Relaxed surfaces of Co2MnAs (Cmcm)

Miller indices refer to the conventional cell with roughly a = 3.7 Å, b = 14.9 Å, c = 3.7 Å. A slab's termination, or an adsorbate's site, needn't be the most stable one. Unless it was free, the lattice is the bulk crystal's, which may come from another functional.

A (010) slab (4 As, 8 Co and 4 Mn atoms), relaxed in r2SCAN:
16
Lattice="3.7594 0 0 0 3.7726 0 0 0 27.0523" pbc="T T F"
Mn 0.94 0 7.324
As 2.82 1.886 7.386
Co 0.94 1.886 9.015
Co 2.82 0 9.063
Co 0.94 0 10.569
Co 2.82 1.886 10.599
As 0.94 1.886 12.083
Mn 2.82 0 12.45
Mn 0.94 1.886 14.601
As 2.82 0 14.968
Co 0.94 0 16.452
Co 2.82 1.886 16.482
Co 2.82 0 18.036
Co 0.94 1.886 17.988
As 0.94 0 19.665
Mn 2.82 1.886 19.727
